Relaxed structures from a DFT study of these cases:
- the reaction NiH* + Cl* + H2(g) → NiH2* + HCl(g) at a top Ni atom (originally bonded to 5 Cl) on NiCl2(10-14)
- the reaction NiH2* → Ni vacancy + NiH2(g) at a top Ni atom (originally bonded to 5 Cl) on NiCl2(10-14)
- the reaction Ni* + 2 Cl* → Ni vacancy + NiCl2(g) at a top Ni atom (originally bonded to 5 Cl) on NiCl2(10-14)
- the reaction Ni* + 2 Cl* + 2 H2(g) → Ni vacancy + NiH2(g) + 2 HCl(g) at a top Ni atom (originally bonded to 5 Cl) on NiCl2(10-14)
- the etch reaction NiCl2(s) + 2 H2(g) → NiH2(g) + 2 HCl(g) of bulk NiCl2 (R-3m)
- a top Ni atom (originally bonded to 5 Cl) carrying 1 H (the surface has 1 Cl fewer) on NiCl2(10-14)
- a top Ni atom (originally bonded to 5 Cl) carrying 2 H (the surface has 2 Cl fewer) on NiCl2(10-14)

They can include metastable forms and reference structures, such as a clean host or a free molecule. Learned potentials proposed many of the starting structures, and made any amorphous part.

A slab (46 Cl, 2 H and 24 Ni atoms, net moment 48 μB), relaxed in r2SCAN+rVV10 with the first 18 atoms held:
72
Lattice="12.4831 0 0 -4.6805 11.5724 0 0 0 27.5" pbc="T T F"
Cl 9.55 1.821 6
Cl 6.689 3.749 6
Cl 3.828 5.678 6
Cl 0.968 7.607 6
Cl -1.893 9.536 6
Cl 7.73 11.464 6
Cl 4.924 1.132 6.312
Cl 2.064 3.06 6.312
Cl -0.797 4.989 6.312
Cl 8.825 6.918 6.312
Cl 5.965 8.847 6.312
Cl 3.104 10.775 6.312
Ni 7.295 1.563 6.384
Ni 4.435 3.492 6.384
Ni 1.574 5.42 6.384
Ni -1.287 7.349 6.384
Ni 8.336 9.278 6.384
Ni 5.475 11.207 6.384
Ni 4.86 1.037 8.724
Cl 7.219 1.445 8.702
Ni 2.008 2.976 8.721
Cl 4.367 3.377 8.7
Ni -0.846 4.916 8.723
Cl 1.513 5.322 8.699
Ni 8.768 6.835 8.72
Cl -1.354 7.255 8.699
Ni 5.902 8.752 8.724
Cl 8.255 9.173 8.7
Ni 3.045 10.688 8.727
Cl 5.395 11.091 8.702
Cl 2.515 0.642 8.752
Cl -0.338 2.595 8.75
Cl 9.294 4.517 8.75
Cl 6.414 6.43 8.751
Cl 3.546 8.362 8.778
Cl 0.701 10.28 8.778
Cl 0.076 0.187 11.091
Ni 2.44 0.574 11.146
Cl 4.805 0.958 11.12
Cl 9.734 2.095 11.066
Cl 1.971 2.907 11.104
Cl 6.907 3.998 11.092
Cl -0.886 4.855 11.112
Ni 6.38 6.335 11.146
Cl 8.718 6.776 11.102
Cl 5.849 8.672 11.12
Ni -0.385 2.534 11.16
Ni 9.256 4.452 11.161
Cl 4.016 5.918 11.159
Cl 1.148 7.873 11.182
Ni 3.51 8.26 11.17
Cl -1.741 9.799 11.159
Ni 0.621 10.208 11.17
Cl 3.002 10.623 11.16
Ni 9.234 1.343 13.159
H 10.429 0.186 13.39
Ni 12.264 0.161 13.374
H 7.718 2.025 13.396
Ni 6.997 3.72 13.376
Cl 2.337 0.459 13.531
Cl -0.419 2.436 13.523
Cl 9.177 4.395 13.522
Ni 4.002 5.725 13.471
Cl 6.312 6.199 13.53
Ni 1.054 7.734 13.495
Ni -1.915 9.713 13.471
Cl 3.445 8.15 13.567
Cl 0.544 10.107 13.566
Cl 4.736 3.494 13.809
Cl 8.225 9.554 13.807
Cl 1.726 5.534 13.859
Cl -1.238 7.533 13.859

A slab (46 Cl, 2 H and 24 Ni atoms, net moment 48 μB), relaxed in r2SCAN+rVV10 with the first 18 atoms held:
72
Lattice="12.4831 0 0 -4.6805 11.5724 0 0 0 27.5" pbc="T T F"
Cl 9.55 1.821 6
Cl 6.689 3.749 6
Cl 3.828 5.678 6
Cl 0.968 7.607 6
Cl -1.893 9.536 6
Cl 7.73 11.464 6
Cl 4.924 1.132 6.312
Cl 2.064 3.06 6.312
Cl -0.797 4.989 6.312
Cl 8.825 6.918 6.312
Cl 5.965 8.847 6.312
Cl 3.104 10.775 6.312
Ni 7.295 1.563 6.384
Ni 4.435 3.492 6.384
Ni 1.574 5.42 6.384
Ni -1.287 7.349 6.384
Ni 8.336 9.278 6.384
Ni 5.475 11.207 6.384
Cl 2.499 0.657 8.748
Ni 4.859 1.039 8.719
Cl 7.222 1.446 8.706
Ni 2.003 2.983 8.717
Cl 4.362 3.382 8.7
Ni -0.843 4.933 8.722
Cl 1.517 5.322 8.696
Cl 6.428 6.426 8.741
Ni 8.776 6.813 8.722
Cl -1.352 7.258 8.695
Ni 5.905 8.752 8.721
Cl 8.261 9.166 8.699
Cl 0.677 10.281 8.749
Ni 3.032 10.675 8.718
Cl 5.391 11.098 8.706
Cl -0.373 2.606 8.792
Cl 9.321 4.476 8.796
Cl 3.554 8.349 8.755
Cl 0.04 0.262 11.107
Ni 2.435 0.594 11.134
Cl 4.796 0.967 11.107
Cl 1.97 2.93 11.105
Cl 6.963 4.026 11.1
Cl -0.837 4.913 11.12
Ni 6.405 6.343 11.134
Cl 8.75 6.758 11.091
Ni 3.514 8.271 11.148
Cl 5.862 8.676 11.107
Ni 0.622 10.209 11.139
Cl 2.973 10.604 11.103
Ni -0.369 2.62 11.162
Ni 9.329 4.397 11.218
Cl 4.039 5.926 11.151
Cl 1.146 7.869 11.17
Cl -1.754 9.824 11.158
H 9.767 2.677 11.426
Ni 9.518 2.294 13.083
H 7.779 2.265 13.34
Ni 12.373 0.142 13.404
Ni 7.024 3.807 13.383
Cl 10.036 0.049 13.514
Cl 2.327 0.511 13.53
Cl -0.509 2.502 13.493
Ni 4.014 5.753 13.463
Cl 6.334 6.231 13.53
Ni 1.085 7.751 13.483
Cl 3.456 8.163 13.546
Ni -1.855 9.73 13.472
Cl 0.555 10.134 13.542
Cl 9.259 4.586 13.627
Cl 4.74 3.539 13.792
Cl 8.326 9.527 13.811
Cl 1.741 5.546 13.857
Cl -1.195 7.549 13.87

A slab (46 Cl, 2 H and 24 Ni atoms, net moment 46 μB), relaxed in r2SCAN+rVV10 with the first 18 atoms held:
72
Lattice="12.4831 0 0 -4.6805 11.5724 0 0 0 27.5" pbc="T T F"
Cl 9.55 1.821 6
Cl 6.689 3.749 6
Cl 3.828 5.678 6
Cl 0.968 7.607 6
Cl -1.893 9.536 6
Cl 7.73 11.464 6
Cl 4.924 1.132 6.312
Cl 2.064 3.06 6.312
Cl -0.797 4.989 6.312
Cl 8.825 6.918 6.312
Cl 5.965 8.847 6.312
Cl 3.104 10.775 6.312
Ni 7.295 1.563 6.384
Ni 4.435 3.492 6.384
Ni 1.574 5.42 6.384
Ni -1.287 7.349 6.384
Ni 8.336 9.278 6.384
Ni 5.475 11.207 6.384
Ni 4.877 1.048 8.706
Cl 7.23 1.459 8.697
Ni 1.988 2.967 8.736
Cl 4.354 3.384 8.701
Ni -0.86 4.885 8.747
Cl 1.492 5.303 8.707
Ni 8.769 6.833 8.721
Cl -1.356 7.234 8.705
Cl 3.561 8.355 8.735
Ni 5.911 8.77 8.711
Cl 8.269 9.181 8.699
Cl 0.7 10.285 8.742
Ni 3.052 10.687 8.703
Cl 5.407 11.11 8.698
Cl 2.522 0.641 8.757
Cl -0.361 2.56 8.824
Cl 9.28 4.502 8.769
Cl 6.419 6.446 8.751
Ni 2.53 0.596 11.129
Cl 4.87 0.985 11.09
Cl 1.963 2.892 11.131
Ni 6.368 6.403 11.144
Cl 8.723 6.797 11.105
Ni 3.511 8.287 11.122
Cl 5.853 8.73 11.099
Ni 0.678 10.221 11.126
Cl 3.017 10.606 11.081
Cl 0.16 0.134 11.217
Cl 6.842 4.086 11.16
Ni 9.226 4.457 11.16
Cl -0.904 4.814 11.156
Cl 4.009 5.966 11.164
Cl 1.151 7.879 11.158
Cl -1.678 9.82 11.19
Cl 9.686 2.081 11.258
Ni -0.43 2.48 11.261
H 7.688 1.107 12.974
Ni 8.411 2.334 13.1
Ni 0.385 0.159 13.501
Ni 6.792 4.065 13.468
Cl 9.137 4.443 13.549
Ni 3.946 5.867 13.484
Ni 1.105 7.773 13.477
Cl 3.45 8.231 13.544
Ni -1.672 9.732 13.508
Cl 0.668 10.142 13.55
Cl 2.641 0.541 13.561
Cl -0.422 2.216 13.644
Cl 6.271 6.397 13.566
Cl 4.579 3.69 13.884
Cl 1.695 5.592 13.865
Cl -1.149 7.543 13.894
H 7.272 2.345 14.027
Cl 8.527 9.576 13.987

A slab (46 Cl, 2 H and 24 Ni atoms, net moment 46 μB), relaxed in r2SCAN+rVV10 with the first 18 atoms held:
72
Lattice="12.4831 0 0 -4.6805 11.5724 0 0 0 27.5" pbc="T T F"
Cl 9.55 1.821 6
Cl 6.689 3.749 6
Cl 3.828 5.678 6
Cl 0.968 7.607 6
Cl -1.893 9.536 6
Cl 7.73 11.464 6
Cl 4.924 1.132 6.312
Cl 2.064 3.06 6.312
Cl -0.797 4.989 6.312
Cl 8.825 6.918 6.312
Cl 5.965 8.847 6.312
Cl 3.104 10.775 6.312
Ni 7.295 1.563 6.384
Ni 4.435 3.492 6.384
Ni 1.574 5.42 6.384
Ni -1.287 7.349 6.384
Ni 8.336 9.278 6.384
Ni 5.475 11.207 6.384
Ni 4.868 1.047 8.715
Cl 7.225 1.452 8.701
Cl -0.335 2.589 8.732
Ni 2.008 2.984 8.71
Cl 4.367 3.391 8.698
Cl 9.272 4.481 8.702
Ni -0.862 4.903 8.711
Cl 1.494 5.328 8.703
Ni 8.761 6.81 8.726
Cl -1.37 7.237 8.707
Ni 5.904 8.752 8.722
Cl 8.263 9.154 8.711
Ni 3.044 10.686 8.718
Cl 5.402 11.091 8.703
Cl 2.52 0.65 8.751
Cl 6.413 6.42 8.77
Cl 3.55 8.355 8.761
Cl 0.69 10.285 8.761
Ni 9.209 4.332 11.048
Ni 2.471 0.603 11.139
Cl 4.826 0.983 11.107
Ni -0.381 2.537 11.127
Cl 1.978 2.936 11.088
Cl -0.954 4.836 11.119
Cl 8.718 6.673 11.145
Cl 5.857 8.687 11.117
Ni 0.63 10.222 11.147
Cl 2.992 10.619 11.113
Cl 0.119 0.21 11.156
Cl 9.781 2.074 11.171
Cl 6.879 3.973 11.177
Cl 4.01 5.955 11.184
Ni 6.371 6.339 11.165
Cl 1.138 7.884 11.182
Ni 3.504 8.293 11.15
Cl -1.736 9.826 11.179
Ni 0.014 0.251 13.468
Cl 2.439 0.54 13.545
Ni 10.144 1.511 13.536
Ni 6.735 3.968 13.482
Ni 3.928 5.874 13.501
Ni 1.034 7.807 13.495
Ni -1.86 9.765 13.494
H 10.71 0.109 13.606
Cl -0.318 2.551 13.565
Cl 6.321 6.292 13.578
Cl 3.438 8.227 13.565
Cl 0.565 10.154 13.558
H 9.13 0.498 13.664
Cl 4.531 3.667 13.85
Cl 1.67 5.627 13.89
Cl -1.244 7.578 13.885
Cl 8.315 9.631 13.91
Cl 8.829 3.409 14.062

A slab (46 Cl, 2 H and 24 Ni atoms, net moment 46 μB), relaxed in r2SCAN+rVV10 with the first 18 atoms held:
72
Lattice="12.4831 0 0 -4.6805 11.5724 0 0 0 27.5" pbc="T T F"
Cl 9.55 1.821 6
Cl 6.689 3.749 6
Cl 3.828 5.678 6
Cl 0.968 7.607 6
Cl -1.893 9.536 6
Cl 7.73 11.464 6
Cl 4.924 1.132 6.312
Cl 2.064 3.06 6.312
Cl -0.797 4.989 6.312
Cl 8.825 6.918 6.312
Cl 5.965 8.847 6.312
Cl 3.104 10.775 6.312
Ni 7.295 1.563 6.384
Ni 4.435 3.492 6.384
Ni 1.574 5.42 6.384
Ni -1.287 7.349 6.384
Ni 8.336 9.278 6.384
Ni 5.475 11.207 6.384
Ni 4.865 1.046 8.716
Cl 7.227 1.464 8.706
Cl -0.338 2.574 8.724
Ni 2.002 2.968 8.725
Cl 4.358 3.385 8.706
Ni -0.869 4.898 8.725
Cl 1.501 5.309 8.705
Cl 6.409 6.433 8.75
Ni 8.769 6.814 8.725
Cl -1.362 7.239 8.7
Cl 3.555 8.365 8.744
Ni 5.907 8.769 8.704
Cl 8.264 9.163 8.699
Cl 0.697 10.288 8.745
Ni 3.045 10.696 8.711
Cl 5.403 11.105 8.699
Cl 2.519 0.641 8.752
Cl 9.268 4.482 8.8
Cl 0.143 0.111 11.14
Ni 2.463 0.548 11.147
Cl 4.814 0.967 11.114
Ni -0.409 2.512 11.096
Cl 1.942 2.882 11.128
Cl -0.915 4.85 11.107
Ni 6.37 6.414 11.12
Cl 8.712 6.761 11.115
Ni 3.508 8.311 11.128
Cl 5.854 8.726 11.088
Ni 0.648 10.209 11.131
Cl 2.993 10.628 11.099
Cl 6.839 4.047 11.212
Ni 9.23 4.404 11.234
Cl 4.018 5.971 11.18
Cl 1.165 7.869 11.152
Cl -1.692 9.776 11.152
Cl 9.745 2.078 11.293
H -0.501 2.794 12.854
Ni 11.063 1.661 13.126
Ni 6.802 4.257 13.496
Ni 3.95 5.921 13.5
Ni 1.095 7.759 13.469
Cl 3.439 8.248 13.55
Ni -1.75 9.634 13.471
Cl 0.6 10.121 13.545
Ni 7.849 11.381 13.461
Cl 2.381 0.407 13.555
Cl 9.018 4.311 13.632
Cl 6.282 6.488 13.553
Cl 5.582 11.302 13.817
Cl 1.728 5.574 13.868
Cl -1.128 7.453 13.853
Cl 8.52 9.253 13.883
H -0.281 1.549 14.038
Cl 4.676 3.749 13.979

A slab (46 Cl, 2 H and 24 Ni atoms, net moment 46 μB), relaxed in r2SCAN+rVV10 with the first 18 atoms held:
72
Lattice="12.4831 0 0 -4.6805 11.5724 0 0 0 27.5" pbc="T T F"
Cl 9.55 1.821 6
Cl 6.689 3.749 6
Cl 3.828 5.678 6
Cl 0.968 7.607 6
Cl -1.893 9.536 6
Cl 7.73 11.464 6
Cl 4.924 1.132 6.312
Cl 2.064 3.06 6.312
Cl -0.797 4.989 6.312
Cl 8.825 6.918 6.312
Cl 5.965 8.847 6.312
Cl 3.104 10.775 6.312
Ni 7.295 1.563 6.384
Ni 4.435 3.492 6.384
Ni 1.574 5.42 6.384
Ni -1.287 7.349 6.384
Ni 8.336 9.278 6.384
Ni 5.475 11.207 6.384
Ni 4.851 1.029 8.731
Cl 7.209 1.436 8.7
Cl -0.348 2.585 8.748
Ni 2 2.973 8.729
Cl 4.358 3.375 8.703
Cl 9.284 4.511 8.654
Ni -0.85 4.912 8.703
Cl 1.503 5.318 8.705
Cl 6.428 6.432 8.748
Ni 8.773 6.84 8.702
Cl -1.351 7.252 8.697
Ni 5.908 8.756 8.728
Cl 8.268 9.175 8.705
Ni 3.037 10.669 8.73
Cl 5.396 11.092 8.704
Cl 2.499 0.642 8.779
Cl 3.56 8.344 8.779
Cl 0.683 10.27 8.777
Ni 9.201 4.389 10.98
Cl 4.804 0.963 11.124
Cl 9.689 2.126 11.078
Ni -0.427 2.538 11.144
Cl 1.938 2.923 11.117
Cl 6.919 3.994 11.079
Cl -0.963 4.853 11.1
Ni 6.414 6.342 11.144
Cl 8.761 6.713 11.097
Cl 5.887 8.679 11.116
Cl 2.993 10.601 11.123
Cl 0.058 0.208 11.201
Ni 2.435 0.593 11.18
Cl 4.073 5.918 11.202
Cl 1.172 7.858 11.214
Ni 3.539 8.266 11.18
Cl -1.737 9.819 11.214
Ni 0.637 10.203 11.176
H 8.841 3.853 13.347
Ni 9.391 2.307 13.365
Ni 7.201 3.782 13.365
Ni 12.364 0.216 13.516
H 7.787 2.289 13.493
Cl -0.572 2.586 13.519
Ni 4.148 5.755 13.516
Cl 6.513 6.226 13.52
Ni 1.145 7.74 13.531
Ni -1.834 9.748 13.53
Cl 2.344 0.549 13.574
Cl 3.529 8.168 13.573
Cl 0.589 10.13 13.579
Cl 10.037 0.121 13.864
Cl 4.933 3.562 13.865
Cl 1.855 5.548 13.916
Cl -1.151 7.544 13.91
Cl 8.35 9.585 13.916

A molecule (2 H and 1 Ni atoms), relaxed in r2SCAN+rVV10:
3
pbc="F F F"
Ni -0.612 0.025 0.319
H 0.287 0.93 -0.271
H 0.325 -0.956 -0.048

A molecule (2 H and 1 Ni atoms, net moment 2 μB), relaxed in r2SCAN+rVV10:
3
pbc="F F F"
Ni 0.109 -0.352 -0.181
H 1.28 0.535 0.192
H -1.389 -0.183 -0.011
